Relaxed structures from a DFT study of octafluorocyclobutane adsorbed on bare NiAl(110)

They can include metastable forms and reference structures, such as a clean host or a free molecule. Learned potentials proposed many of the starting structures, and made any amorphous part.

A slab (Al32C4F8Ni32), relaxed in r2SCAN+rVV10 with the first 32 atoms held:
76
Lattice="11.4299 0 0 -5.7149 8.0822 0 0 0 27" pbc="T T F"
Al 1.429 0 5
Al 4.286 0 5
Al 7.144 0 5
Al 10.001 0 5
Ni 0 2.021 5
Ni 2.857 2.021 5
Ni 5.715 2.021 5
Ni 8.572 2.021 5
Al -1.429 4.041 5
Al 1.429 4.041 5
Al 4.286 4.041 5
Al 7.144 4.041 5
Ni -2.857 6.062 5
Ni 0 6.062 5
Ni 2.857 6.062 5
Ni 5.715 6.062 5
Ni 0 0 7.021
Ni 2.857 0 7.021
Ni 5.715 0 7.021
Ni 8.572 0 7.021
Al -1.429 2.021 7.021
Al 1.429 2.021 7.021
Al 4.286 2.021 7.021
Al 7.144 2.021 7.021
Ni -2.857 4.041 7.021
Ni 0 4.041 7.021
Ni 2.857 4.041 7.021
Ni 5.715 4.041 7.021
Al -4.286 6.062 7.021
Al -1.429 6.062 7.021
Al 1.429 6.062 7.021
Al 4.286 6.062 7.021
Al 1.429 0.001 9.042
Al 4.286 0 9.042
Al 7.144 0.001 9.042
Al 10.001 0.001 9.042
Ni 0 2.021 9.014
Ni 2.857 2.021 9.013
Ni 5.715 2.021 9.013
Ni 8.573 2.021 9.014
Al -1.429 4.042 9.043
Al 1.429 4.042 9.042
Al 4.286 4.042 9.04
Al 7.144 4.042 9.042
Ni -2.857 6.062 9.014
Ni -0.001 6.062 9.014
Ni 2.857 6.062 9.013
Ni 5.716 6.063 9.012
Ni 0.001 0.001 10.947
Ni 2.857 0.001 10.948
Ni 5.715 0.001 10.948
Ni 8.573 0 10.947
Ni -2.858 4.042 10.947
Ni 0.001 4.042 10.947
Ni 2.861 4.042 10.945
Ni 5.712 4.042 10.945
Al -1.429 2.021 11.143
Al 1.429 2.022 11.141
Al 4.286 2.02 11.138
Al 7.144 2.02 11.139
Al -4.286 6.062 11.141
Al -1.429 6.062 11.143
Al 1.428 6.064 11.139
Al 4.287 6.065 11.136
F 5.971 3.742 14.284
F 2.566 4.451 14.282
F 3.859 2.137 14.577
F 4.679 6.059 14.566
C 5.355 3.874 15.466
C 3.182 4.328 15.465
C 4.042 3.015 15.567
C 4.495 5.187 15.561
F 6.225 3.695 16.459
F 2.312 4.512 16.457
F 4.623 5.801 16.741
F 3.914 2.406 16.75

A slab (Al32C4F8Ni32), relaxed in r2SCAN+rVV10 with the first 32 atoms held:
76
Lattice="11.4299 0 0 -5.7149 8.0822 0 0 0 27" pbc="T T F"
Al 1.429 0 5
Al 4.286 0 5
Al 7.144 0 5
Al 10.001 0 5
Ni 0 2.021 5
Ni 2.857 2.021 5
Ni 5.715 2.021 5
Ni 8.572 2.021 5
Al -1.429 4.041 5
Al 1.429 4.041 5
Al 4.286 4.041 5
Al 7.144 4.041 5
Ni -2.857 6.062 5
Ni 0 6.062 5
Ni 2.857 6.062 5
Ni 5.715 6.062 5
Ni 0 0 7.021
Ni 2.857 0 7.021
Ni 5.715 0 7.021
Ni 8.572 0 7.021
Al -1.429 2.021 7.021
Al 1.429 2.021 7.021
Al 4.286 2.021 7.021
Al 7.144 2.021 7.021
Ni -2.857 4.041 7.021
Ni 0 4.041 7.021
Ni 2.857 4.041 7.021
Ni 5.715 4.041 7.021
Al -4.286 6.062 7.021
Al -1.429 6.062 7.021
Al 1.429 6.062 7.021
Al 4.286 6.062 7.021
Al 1.429 0 9.043
Al 4.286 0 9.042
Al 7.144 0.001 9.043
Al 10.001 0 9.042
Ni -0.001 2.021 9.012
Ni 2.858 2.021 9.012
Ni 5.715 2.021 9.014
Ni 8.572 2.021 9.014
Al -1.429 4.041 9.043
Al 1.429 4.042 9.04
Al 4.287 4.041 9.042
Al 7.144 4.041 9.043
Ni -2.858 6.062 9.014
Ni -0.001 6.063 9.012
Ni 2.858 6.062 9.012
Ni 5.716 6.062 9.014
Ni 0 0.001 10.948
Ni 2.858 0 10.947
Ni 5.715 0 10.947
Ni 8.573 0 10.948
Ni -2.857 4.041 10.948
Ni 0.003 4.041 10.945
Ni 2.854 4.041 10.944
Ni 5.715 4.042 10.947
Al -1.429 2.02 11.14
Al 1.429 2.019 11.135
Al 4.287 2.02 11.14
Al 7.143 2.021 11.143
Al -4.286 6.062 11.143
Al -1.429 6.062 11.141
Al 1.429 6.063 11.135
Al 4.287 6.063 11.139
F -0.257 3.929 14.305
F 3.328 4.199 14.283
F 1.685 2.11 14.474
F 1.39 6.019 14.47
C 0.434 3.982 15.45
C 2.652 4.15 15.436
C 1.627 2.958 15.505
C 1.46 5.174 15.503
F -0.397 3.921 16.49
F 3.495 4.215 16.466
F 1.685 2.284 16.656
F 1.416 5.853 16.652

A slab (Al32C4F8Ni32), relaxed in r2SCAN+rVV10 with the first 32 atoms held:
76
Lattice="11.4299 0 0 -5.7149 8.0822 0 0 0 27" pbc="T T F"
Al 1.429 0 5
Al 4.286 0 5
Al 7.144 0 5
Al 10.001 0 5
Ni 0 2.021 5
Ni 2.857 2.021 5
Ni 5.715 2.021 5
Ni 8.572 2.021 5
Al -1.429 4.041 5
Al 1.429 4.041 5
Al 4.286 4.041 5
Al 7.144 4.041 5
Ni -2.857 6.062 5
Ni 0 6.062 5
Ni 2.857 6.062 5
Ni 5.715 6.062 5
Ni 0 0 7.021
Ni 2.857 0 7.021
Ni 5.715 0 7.021
Ni 8.572 0 7.021
Al -1.429 2.021 7.021
Al 1.429 2.021 7.021
Al 4.286 2.021 7.021
Al 7.144 2.021 7.021
Ni -2.857 4.041 7.021
Ni 0 4.041 7.021
Ni 2.857 4.041 7.021
Ni 5.715 4.041 7.021
Al -4.286 6.062 7.021
Al -1.429 6.062 7.021
Al 1.429 6.062 7.021
Al 4.286 6.062 7.021
Al 1.428 0 9.042
Al 4.286 0 9.043
Al 7.143 0 9.042
Al 10.001 0.001 9.043
Ni -0.001 2.021 9.013
Ni 2.857 2.02 9.012
Ni 5.716 2.021 9.013
Ni 8.572 2.021 9.014
Al -1.429 4.041 9.043
Al 1.428 4.041 9.042
Al 4.286 4.041 9.04
Al 7.144 4.041 9.042
Ni -2.857 6.062 9.014
Ni -0.001 6.062 9.013
Ni 2.857 6.063 9.013
Ni 5.715 6.062 9.013
Ni 0 0 10.948
Ni 2.857 0 10.947
Ni 5.715 0 10.948
Ni 8.572 0 10.947
Ni 0 4.041 10.947
Ni 2.861 4.041 10.944
Ni 5.712 4.041 10.945
Ni 8.571 4.041 10.948
Al -1.429 2.02 11.143
Al 1.429 2.02 11.139
Al 4.286 2.019 11.136
Al 7.144 2.02 11.142
Al -4.286 6.062 11.141
Al -1.428 6.062 11.143
Al 1.428 6.062 11.139
Al 4.285 6.063 11.136
F 2.133 4.027 14.277
F 5.637 4.05 14.279
F 3.897 2.044 14.545
F 3.87 6.034 14.543
C 3.891 2.93 15.545
C 2.773 4.032 15.453
C 4.995 4.047 15.454
C 3.876 5.15 15.543
F 1.895 4.027 16.455
F 5.872 4.053 16.457
F 3.895 2.294 16.72
F 3.872 5.787 16.718

A slab (Al32C4F8Ni32), relaxed in rev-vdW-DF2 with the first 32 atoms held:
76
Lattice="11.5225 0 0 -5.7612 8.1476 0 0 0 27.2187" pbc="T T F"
Al 1.441 0 5.04
Al 4.321 0 5.04
Al 7.202 0 5.04
Al 10.082 0 5.04
Ni 0 2.037 5.04
Ni 2.88 2.037 5.04
Ni 5.761 2.037 5.04
Ni 8.641 2.037 5.04
Al -1.441 4.074 5.04
Al 1.441 4.074 5.04
Al 4.321 4.074 5.04
Al 7.202 4.074 5.04
Ni -2.88 6.111 5.04
Ni 0 6.111 5.04
Ni 2.88 6.111 5.04
Ni 5.761 6.111 5.04
Ni 0 0 7.078
Ni 2.88 0 7.078
Ni 5.761 0 7.078
Ni 8.641 0 7.078
Al -1.441 2.037 7.078
Al 1.441 2.037 7.078
Al 4.321 2.037 7.078
Al 7.202 2.037 7.078
Ni -2.88 4.074 7.078
Ni 0 4.074 7.078
Ni 2.88 4.074 7.078
Ni 5.761 4.074 7.078
Al -4.321 6.111 7.078
Al -1.441 6.111 7.078
Al 1.441 6.111 7.078
Al 4.321 6.111 7.078
Al 1.44 0 9.118
Al 4.321 0 9.118
Al 7.201 0 9.118
Al 10.082 0 9.118
Ni -0.001 2.037 9.083
Ni 2.88 2.037 9.081
Ni 5.762 2.037 9.081
Ni 8.642 2.037 9.083
Al -1.44 4.074 9.119
Al 1.439 4.074 9.117
Al 4.321 4.074 9.115
Al 7.202 4.074 9.117
Ni -2.88 6.111 9.083
Ni -0.001 6.111 9.083
Ni 2.88 6.111 9.082
Ni 5.762 6.111 9.082
Ni 0 0 11.041
Ni 2.88 0 11.041
Ni 5.761 0 11.041
Ni 8.642 0 11.041
Ni -2.881 4.074 11.041
Ni 0 4.074 11.04
Ni 2.883 4.074 11.035
Ni 5.759 4.074 11.036
Al -1.44 2.037 11.244
Al 1.44 2.037 11.241
Al 4.321 2.035 11.237
Al 7.202 2.037 11.241
Al -4.321 6.111 11.242
Al -1.44 6.111 11.244
Al 1.44 6.111 11.241
Al 4.321 6.112 11.238
F 5.924 3.821 14.481
F 2.418 4.215 14.469
F 3.945 2.022 14.728
F 4.394 6.011 14.753
C 4.041 2.901 15.743
C 5.276 3.886 15.663
C 3.056 4.136 15.655
C 4.291 5.12 15.756
F 6.152 3.781 16.675
F 2.172 4.23 16.662
F 3.964 2.255 16.922
F 4.358 5.753 16.944

A slab (Al32C4F8Ni32), relaxed in vdW-DF2 with the first 32 atoms held:
76
Lattice="11.7522 0 0 -5.8761 8.3101 0 0 0 27.7614" pbc="T T F"
Al 1.469 0 5.141
Al 4.407 0 5.141
Al 7.346 0 5.141
Al 10.283 0 5.141
Ni 0 2.078 5.141
Ni 2.938 2.078 5.141
Ni 5.876 2.078 5.141
Ni 8.814 2.078 5.141
Al -1.469 4.155 5.141
Al 1.469 4.155 5.141
Al 4.407 4.155 5.141
Al 7.346 4.155 5.141
Ni -2.938 6.233 5.141
Ni 0 6.233 5.141
Ni 2.938 6.233 5.141
Ni 5.876 6.233 5.141
Ni 0 0 7.219
Ni 2.938 0 7.219
Ni 5.876 0 7.219
Ni 8.814 0 7.219
Al -1.469 2.078 7.219
Al 1.469 2.078 7.219
Al 4.407 2.078 7.219
Al 7.346 2.078 7.219
Ni -2.938 4.155 7.219
Ni 0 4.155 7.219
Ni 2.938 4.155 7.219
Ni 5.876 4.155 7.219
Al -4.407 6.233 7.219
Al -1.469 6.233 7.219
Al 1.469 6.233 7.219
Al 4.407 6.233 7.219
Al 1.469 0 9.312
Al 4.407 0 9.312
Al 7.345 0 9.312
Al 10.283 0 9.312
Ni 0 2.077 9.253
Ni 2.937 2.077 9.251
Ni 5.877 2.077 9.25
Ni 8.815 2.077 9.253
Al -1.469 4.155 9.313
Al 1.468 4.155 9.312
Al 4.406 4.155 9.308
Al 7.347 4.155 9.311
Ni -2.937 6.233 9.252
Ni 0 6.233 9.253
Ni 2.937 6.233 9.252
Ni 5.877 6.233 9.251
Ni 0.001 0 11.28
Ni 2.938 0 11.281
Ni 5.876 0 11.28
Ni 8.814 -0.001 11.281
Ni -2.938 4.155 11.28
Ni 0.001 4.155 11.281
Ni 2.94 4.155 11.276
Ni 5.874 4.154 11.274
Al -1.469 2.077 11.478
Al 1.469 2.078 11.477
Al 4.407 2.076 11.468
Al 7.345 2.076 11.473
Al -4.407 6.232 11.475
Al -1.469 6.232 11.477
Al 1.469 6.233 11.476
Al 4.407 6.234 11.468
F 6.49 3.603 14.778
F 2.954 4.593 14.783
F 5.258 6.009 14.933
F 4.187 2.187 14.953
C 5.808 3.799 15.945
C 3.642 4.406 15.949
C 4.422 3.021 16.008
C 5.029 5.185 15.996
F 6.633 3.573 17.003
F 2.823 4.642 17.009
F 4.234 2.345 17.177
F 5.223 5.872 17.158
